Relaxed structures: P63/mmc Cr2AlC(0001) on R-3m RbTmO2(10-14)

11 cells of Cr2AlC(0001) on 3 of RbTmO2(10-14), with [5-4-10] along [20-2-1]; the film is strained by +3.5% and −1.8% in the plane and −0.7% along its normal. The learned potential PET-MAD placed the film on the substrate, for up to three pairs of terminations. DFT then relaxed up to 6 Å on each side of the interface, with the rest of the substrate held and the rest of the film rigid, and the same atoms of each slab alone.

The interface (22 Al, 22 C, 44 Cr, 48 O, 24 Rb and 24 Tm atoms), relaxed in r2SCAN+rVV10:
184
Lattice="0 7.5617 0 -10.2098 0 0 0 0 46.08" pbc="T T F"
Rb -8.501 4.292 7.046
Rb -5.098 4.292 7.046
Rb -1.694 4.292 7.046
O -6.809 6.624 7.361
O -3.406 6.624 7.361
O -0.003 6.624 7.361
Tm -8.509 0.462 7.636
Tm -5.106 0.462 7.636
Tm -1.703 0.462 7.636
O -6.808 2.032 7.745
O -3.405 2.032 7.745
O -0.001 2.032 7.745
O -8.509 0.632 9.821
O -5.105 0.632 9.821
O -1.702 0.632 9.821
Tm -6.807 2.183 10.029
Tm -3.404 2.183 10.029
Tm -0.001 2.183 10.029
Rb -10.207 5.848 10.03
Rb -6.804 5.848 10.03
Rb -3.401 5.848 10.03
O -8.509 3.636 10.317
O -5.106 3.636 10.317
O -1.703 3.636 10.317
O -6.806 2.214 12.383
O -3.403 2.214 12.383
O 0 2.214 12.383
Tm -8.508 3.684 12.638
Tm -5.105 3.684 12.638
Tm -1.702 3.684 12.638
Rb -8.508 7.465 12.638
Rb -5.105 7.465 12.638
Rb -1.702 7.465 12.638
O -6.806 5.154 12.894
O -3.403 5.154 12.894
O 0 5.154 12.894
O -8.508 3.746 14.901
O -5.105 3.746 14.901
O -1.702 3.746 14.901
Rb -6.806 1.435 15.156
Rb -3.403 1.435 15.156
Rb 0 1.435 15.156
Tm -6.806 5.216 15.156
Tm -3.403 5.216 15.156
Tm 0 5.216 15.156
O -8.508 6.686 15.412
O -5.105 6.686 15.412
O -1.702 6.686 15.412
O -6.806 5.277 17.419
O -3.403 5.277 17.419
O 0 5.277 17.419
Rb -8.508 2.967 17.674
Rb -5.105 2.967 17.674
Rb -1.702 2.967 17.674
Tm -8.508 6.748 17.674
Tm -5.105 6.748 17.674
Tm -1.702 6.748 17.674
O -6.806 0.656 17.93
O -3.403 0.656 17.93
O 0 0.656 17.93
O -8.508 6.809 19.937
O -5.105 6.809 19.937
O -1.702 6.809 19.937
Tm -6.806 0.718 20.192
Tm -3.403 0.718 20.192
Tm 0 0.718 20.192
Rb -6.806 4.498 20.192
Rb -3.403 4.498 20.192
Rb 0 4.498 20.192
O -8.508 2.188 20.448
O -5.105 2.188 20.448
O -1.702 2.188 20.448
O -6.814 0.792 22.449
O -3.407 0.787 22.446
O -10.207 0.775 22.452
Tm -5.111 2.236 22.71
Tm -1.709 2.244 22.729
Tm -8.505 2.252 22.733
Rb -5.108 6.021 22.746
Rb -8.489 6.084 22.782
Rb -1.719 6.087 22.762
O -6.838 3.728 23.041
O -3.38 3.719 23.036
O -0.011 3.773 23.138
O -1.719 2.216 24.893
O -8.492 2.269 24.909
O -5.129 2.252 24.92
Tm -3.474 3.649 25.28
Tm -6.739 3.676 25.289
O -5.109 5.084 25.263
Rb -10.163 0.009 25.4
Rb -6.753 0.033 25.41
Rb -3.417 0.011 25.379
Tm -0.014 3.506 25.368
O -1.708 4.716 26.325
O -8.695 4.963 26.273
Al -1.728 4.505 28.133
Al -8.933 5.137 28.084
Al -2.596 1.784 28.499
Al -9.981 2.425 28.485
Al -7.111 3.042 28.542
Al -4.43 3.727 28.505
Al -8.119 0.369 28.618
Al -5.342 1.032 28.599
Al -3.513 6.678 28.649
Al -0.691 7.338 28.618
Al -6.2 5.926 28.655
Cr -1.347 2.889 30.529
Cr -8.735 3.581 30.517
Cr -3.192 4.963 30.519
Cr -0.392 5.634 30.466
Cr -2.271 0.162 30.619
Cr -9.681 0.844 30.604
Cr -6.894 1.501 30.627
Cr -4.128 2.189 30.61
Cr -5.957 4.264 30.598
Cr -7.83 6.321 30.591
Cr -5.054 7.025 30.669
C -1.027 1.303 31.646
C -8.452 1.988 31.645
C -2.879 3.356 31.614
C -0.099 4.036 31.563
C -7.529 4.715 31.629
C -1.936 6.093 31.587
C -9.396 6.77 31.612
C -3.812 0.601 31.701
C -5.664 2.659 31.675
C -4.725 5.407 31.655
C -6.615 7.458 31.693
Cr -8.168 0.361 32.717
Cr -5.364 1.06 32.745
Cr -2.564 1.76 32.714
Cr -10.005 2.454 32.684
Cr -7.229 3.123 32.707
Cr -4.414 3.811 32.703
Cr -1.636 4.5 32.652
Cr -9.095 5.166 32.67
Cr -6.298 5.849 32.725
Cr -3.48 6.536 32.714
Cr -0.718 7.225 32.689
Al -2.295 0.126 34.775
Al -9.72 0.813 34.775
Al -6.936 1.501 34.775
Al -4.151 2.188 34.775
Al -1.367 2.875 34.775
Al -8.792 3.563 34.775
Al -6.007 4.25 34.775
Al -3.223 4.938 34.775
Al -0.438 5.625 34.775
Al -7.864 6.313 34.775
Al -5.079 7 34.775
Cr -8.156 0.363 36.869
Cr -5.372 1.05 36.869
Cr -2.588 1.738 36.869
Cr -10.013 2.425 36.869
Cr -7.228 3.112 36.869
Cr -4.444 3.8 36.869
Cr -1.659 4.487 36.869
Cr -9.085 5.175 36.869
Cr -6.3 5.862 36.869
Cr -3.516 6.55 36.869
Cr -0.731 7.237 36.869
C -3.819 0.596 37.956
C -1.034 1.283 37.956
C -8.46 1.97 37.956
C -5.675 2.658 37.956
C -2.89 3.345 37.956
C -0.106 4.033 37.956
C -7.531 4.72 37.956
C -4.747 5.408 37.956
C -1.962 6.095 37.956
C -9.388 6.783 37.956
C -6.603 7.47 37.956
Cr -2.26 0.142 38.953
Cr -9.685 0.829 38.953
Cr -6.9 1.517 38.953
Cr -4.116 2.204 38.953
Cr -1.331 2.892 38.953
Cr -8.757 3.579 38.953
Cr -5.972 4.267 38.953
Cr -3.188 4.954 38.953
Cr -0.403 5.641 38.953
Cr -7.829 6.329 38.953
Cr -5.044 7.016 38.953

The strained slab of P63/mmc Cr2AlC(0001) alone (22 Al, 22 C and 44 Cr atoms), relaxed in r2SCAN+rVV10:
88
Lattice="0 7.5617 0 -10.2098 0 0 0 0 24" pbc="T T F"
Al -8.132 0.384 6.837
Al -5.348 1.072 6.837
Al -2.563 1.759 6.837
Al -9.989 2.446 6.837
Al -7.204 3.134 6.837
Al -4.42 3.821 6.837
Al -1.635 4.509 6.837
Al -9.061 5.196 6.837
Al -6.276 5.884 6.837
Al -3.492 6.571 6.837
Al -0.707 7.258 6.837
Cr -2.266 0.159 8.908
Cr -9.691 0.847 8.908
Cr -6.907 1.534 8.908
Cr -4.122 2.222 8.908
Cr -1.338 2.909 8.908
Cr -8.763 3.596 8.907
Cr -5.979 4.284 8.907
Cr -3.194 4.971 8.908
Cr -0.41 5.659 8.908
Cr -7.835 6.346 8.908
Cr -5.051 7.034 8.908
C -3.818 0.614 9.969
C -1.033 1.302 9.969
C -8.459 1.989 9.969
C -5.674 2.677 9.969
C -2.889 3.364 9.969
C -0.105 4.051 9.969
C -7.53 4.739 9.969
C -4.746 5.426 9.969
C -1.961 6.114 9.969
C -9.387 6.801 9.969
C -6.602 7.489 9.969
Cr -8.151 0.384 11.033
Cr -5.366 1.071 11.033
Cr -2.582 1.759 11.033
Cr -10.007 2.446 11.033
Cr -7.222 3.133 11.033
Cr -4.438 3.821 11.033
Cr -1.653 4.508 11.033
Cr -9.079 5.196 11.033
Cr -6.294 5.883 11.033
Cr -3.51 6.571 11.033
Cr -0.725 7.258 11.033
Al -2.3 0.143 13.101
Al -9.726 0.83 13.101
Al -6.941 1.518 13.101
Al -4.157 2.205 13.101
Al -1.372 2.893 13.101
Al -8.798 3.58 13.101
Al -6.013 4.267 13.101
Al -3.229 4.955 13.101
Al -0.444 5.642 13.101
Al -7.87 6.33 13.101
Al -5.085 7.017 13.101
Cr -8.162 0.38 15.195
Cr -5.378 1.067 15.195
Cr -2.593 1.755 15.195
Cr -10.019 2.442 15.195
Cr -7.234 3.13 15.195
Cr -4.45 3.817 15.195
Cr -1.665 4.504 15.195
Cr -9.091 5.192 15.195
Cr -6.306 5.879 15.195
Cr -3.522 6.567 15.195
Cr -0.737 7.254 15.195
C -3.824 0.613 16.282
C -1.04 1.3 16.282
C -8.465 1.988 16.282
C -5.681 2.675 16.282
C -2.896 3.363 16.282
C -0.112 4.05 16.282
C -7.537 4.737 16.282
C -4.753 5.425 16.282
C -1.968 6.112 16.282
C -9.393 6.8 16.282
C -6.609 7.487 16.282
Cr -2.265 0.159 17.279
Cr -9.691 0.846 17.279
Cr -6.906 1.534 17.279
Cr -4.122 2.221 17.279
Cr -1.337 2.909 17.279
Cr -8.762 3.596 17.279
Cr -5.978 4.284 17.279
Cr -3.193 4.971 17.279
Cr -0.409 5.658 17.279
Cr -7.834 6.346 17.279
Cr -5.05 7.033 17.279

The interface (22 Al, 22 C, 44 Cr, 48 O, 24 Rb and 24 Tm atoms), relaxed in r2SCAN+rVV10:
184
Lattice="0 7.5617 0 -10.2098 0 0 0 0 46.08" pbc="T T F"
Rb -8.501 4.292 7.126
Rb -5.098 4.292 7.126
Rb -1.694 4.292 7.126
O -6.809 6.624 7.441
O -3.406 6.624 7.441
O -0.003 6.624 7.441
Tm -8.509 0.462 7.716
Tm -5.106 0.462 7.716
Tm -1.703 0.462 7.716
O -6.808 2.032 7.824
O -3.405 2.032 7.824
O -0.001 2.032 7.824
O -8.509 0.632 9.901
O -5.105 0.632 9.901
O -1.702 0.632 9.901
Tm -6.807 2.183 10.108
Tm -3.404 2.183 10.108
Tm -0.001 2.183 10.108
Rb -10.207 5.848 10.109
Rb -6.804 5.848 10.109
Rb -3.401 5.848 10.109
O -8.509 3.636 10.397
O -5.106 3.636 10.397
O -1.703 3.636 10.397
O -6.806 2.214 12.463
O -3.403 2.214 12.463
O 0 2.214 12.463
Tm -8.508 3.684 12.718
Tm -5.105 3.684 12.718
Tm -1.702 3.684 12.718
Rb -8.508 7.465 12.718
Rb -5.105 7.465 12.718
Rb -1.702 7.465 12.718
O -6.806 5.154 12.974
O -3.403 5.154 12.974
O 0 5.154 12.974
O -8.508 3.746 14.98
O -5.105 3.746 14.98
O -1.702 3.746 14.98
Rb -6.806 1.435 15.236
Rb -3.403 1.435 15.236
Rb 0 1.435 15.236
Tm -6.806 5.216 15.236
Tm -3.403 5.216 15.236
Tm 0 5.216 15.236
O -8.508 6.686 15.492
O -5.105 6.686 15.492
O -1.702 6.686 15.492
O -6.806 5.277 17.499
O -3.403 5.277 17.499
O 0 5.277 17.499
Rb -8.508 2.967 17.754
Rb -5.105 2.967 17.754
Rb -1.702 2.967 17.754
Tm -8.508 6.748 17.754
Tm -5.105 6.748 17.754
Tm -1.702 6.748 17.754
O -6.806 0.656 18.01
O -3.403 0.656 18.01
O 0 0.656 18.01
O -8.508 6.809 20.017
O -5.105 6.809 20.017
O -1.702 6.809 20.017
Tm -6.806 0.718 20.272
Tm -3.403 0.718 20.272
Tm 0 0.718 20.272
Rb -6.806 4.498 20.272
Rb -3.403 4.498 20.272
Rb 0 4.498 20.272
O -8.508 2.188 20.528
O -5.105 2.188 20.528
O -1.702 2.188 20.528
O -6.795 0.752 22.513
O -3.384 0.778 22.516
O -0.015 0.773 22.516
Tm -8.504 2.211 22.769
Tm -5.101 2.213 22.794
Tm -1.688 2.276 22.811
Rb -1.682 6.065 22.772
Rb -8.487 5.973 22.892
Rb -5.111 6.013 22.85
O -6.79 3.684 23.138
O -10.182 3.724 23.163
O -3.423 3.761 23.168
O -8.509 2.113 24.933
O -5.06 2.13 24.99
O -1.704 2.307 24.974
Rb -3.334 7.545 25.309
Tm -6.822 3.518 25.399
Tm -3.492 3.55 25.431
Rb -10.133 7.433 25.36
Rb -6.749 7.403 25.402
Tm -10.059 3.415 25.485
O -8.485 4.964 25.82
O -5.225 4.826 26.011
O -2.352 5.176 26.702
Cr -5.481 4.479 28.03
Cr -8.375 5.094 27.966
Cr -4.657 1.714 28.119
Cr -7.498 2.324 28.231
Cr -2.681 3.855 28.246
Cr -1.042 5.746 28.207
Cr -3.533 6.39 28.197
Cr -6.488 7.305 28.208
Cr -9.257 0.458 28.294
Cr -1.75 1.083 28.261
Cr -10.169 2.962 28.363
C -6.782 5.583 28.993
C -9.565 6.268 29.036
C -4.849 0.053 29.094
C -5.867 2.88 29.088
C -3.079 2.175 29.152
C -8.618 3.579 29.193
C -3.994 4.886 29.232
C -7.69 0.761 29.321
C -1.171 4.195 29.332
C -2.115 6.992 29.254
C -0.288 1.444 29.426
Cr -3.396 0.571 30.236
Cr -4.339 3.291 30.221
Cr -7.057 4.036 30.175
Cr -9.81 4.734 30.249
Cr -5.25 6.039 30.193
Cr -8.005 6.654 30.209
Cr -6.101 1.249 30.255
Cr -0.565 7.354 30.307
Cr -8.9 1.94 30.384
Cr -1.57 2.605 30.356
Cr -2.435 5.358 30.361
Al -7.302 2.398 32.349
Al -5.501 4.449 32.329
Al -3.677 6.517 32.343
Al -6.425 7.174 32.324
Al -9.178 0.266 32.359
Al -1.787 0.963 32.366
Al -4.554 1.683 32.351
Al -10.146 3.084 32.373
Al -2.755 3.746 32.371
Al -8.259 5.102 32.35
Al -0.835 5.786 32.377
Cr -3.357 0.545 34.42
Cr -6.141 1.233 34.42
Cr -8.926 1.92 34.42
Cr -1.5 2.608 34.42
Cr -4.285 3.295 34.42
Cr -7.069 3.983 34.42
Cr -9.854 4.67 34.42
Cr -2.429 5.357 34.42
Cr -5.213 6.045 34.42
Cr -7.998 6.732 34.42
Cr -0.572 7.42 34.42
C -4.915 0.09 35.493
C -7.699 0.777 35.493
C -0.274 1.465 35.493
C -3.059 2.152 35.493
C -5.843 2.84 35.493
C -8.628 3.527 35.493
C -1.202 4.215 35.493
C -3.987 4.902 35.493
C -6.771 5.589 35.493
C -9.556 6.277 35.493
C -2.131 6.964 35.493
Cr -9.255 0.324 36.541
Cr -1.829 1.012 36.541
Cr -4.614 1.699 36.541
Cr -7.398 2.387 36.541
Cr -10.183 3.074 36.541
Cr -2.758 3.761 36.541
Cr -5.542 4.449 36.541
Cr -8.327 5.136 36.541
Cr -0.901 5.824 36.541
Cr -3.686 6.511 36.541
Cr -6.47 7.199 36.541
Al -3.379 0.553 38.703
Al -6.164 1.241 38.703
Al -8.948 1.928 38.703
Al -1.523 2.616 38.703
Al -4.307 3.303 38.703
Al -7.092 3.99 38.703
Al -9.876 4.678 38.703
Al -2.451 5.365 38.703
Al -5.235 6.053 38.703
Al -8.02 6.74 38.703
Al -0.595 7.428 38.703

The strained slab of P63/mmc Cr2AlC(0001) alone (22 Al, 22 C and 44 Cr atoms), relaxed in r2SCAN+rVV10:
88
Lattice="0 7.5617 0 -10.2098 0 0 0 0 24" pbc="T T F"
Cr -9.107 0.296 6.774
Cr -1.682 0.983 6.774
Cr -4.466 1.671 6.774
Cr -7.251 2.358 6.774
Cr -10.036 3.046 6.774
Cr -2.61 3.733 6.774
Cr -5.395 4.42 6.774
Cr -8.179 5.108 6.774
Cr -0.754 5.795 6.774
Cr -3.538 6.483 6.774
Cr -6.323 7.17 6.774
C -4.768 0.062 7.767
C -7.552 0.75 7.767
C -0.127 1.437 7.767
C -2.911 2.125 7.767
C -5.696 2.812 7.767
C -8.48 3.499 7.767
C -1.055 4.187 7.767
C -3.839 4.874 7.767
C -6.624 5.562 7.767
C -9.408 6.249 7.767
C -1.983 6.937 7.767
Cr -3.224 0.519 8.849
Cr -6.009 1.206 8.849
Cr -8.793 1.894 8.849
Cr -1.368 2.581 8.849
Cr -4.152 3.269 8.849
Cr -6.937 3.956 8.849
Cr -9.721 4.643 8.849
Cr -2.296 5.331 8.849
Cr -5.08 6.018 8.849
Cr -7.865 6.706 8.849
Cr -0.44 7.393 8.849
Al -9.066 0.28 10.924
Al -1.641 0.967 10.924
Al -4.425 1.655 10.924
Al -7.21 2.342 10.924
Al -9.994 3.03 10.924
Al -2.569 3.717 10.924
Al -5.353 4.404 10.924
Al -8.138 5.092 10.924
Al -0.713 5.779 10.924
Al -3.497 6.467 10.924
Al -6.282 7.154 10.924
Cr -3.216 0.52 12.993
Cr -6.001 1.207 12.993
Cr -8.785 1.895 12.993
Cr -1.36 2.582 12.993
Cr -4.145 3.269 12.993
Cr -6.929 3.957 12.993
Cr -9.714 4.644 12.993
Cr -2.288 5.332 12.993
Cr -5.073 6.019 12.993
Cr -7.857 6.707 12.993
Cr -0.432 7.394 12.993
C -4.775 0.064 14.065
C -7.559 0.752 14.065
C -0.134 1.439 14.065
C -2.918 2.126 14.065
C -5.703 2.814 14.065
C -8.487 3.501 14.065
C -1.062 4.189 14.065
C -3.846 4.876 14.065
C -6.631 5.564 14.065
C -9.415 6.251 14.065
C -1.99 6.938 14.065
Cr -9.114 0.298 15.113
Cr -1.689 0.986 15.113
Cr -4.474 1.673 15.113
Cr -7.258 2.361 15.113
Cr -10.043 3.048 15.113
Cr -2.617 3.736 15.113
Cr -5.402 4.423 15.113
Cr -8.186 5.11 15.113
Cr -0.761 5.798 15.113
Cr -3.545 6.485 15.113
Cr -6.33 7.173 15.113
Al -3.239 0.528 17.275
Al -6.023 1.215 17.275
Al -8.808 1.902 17.275
Al -1.382 2.59 17.275
Al -4.167 3.277 17.275
Al -6.951 3.965 17.275
Al -9.736 4.652 17.275
Al -2.311 5.34 17.275
Al -5.095 6.027 17.275
Al -7.88 6.714 17.275
Al -0.454 7.402 17.275
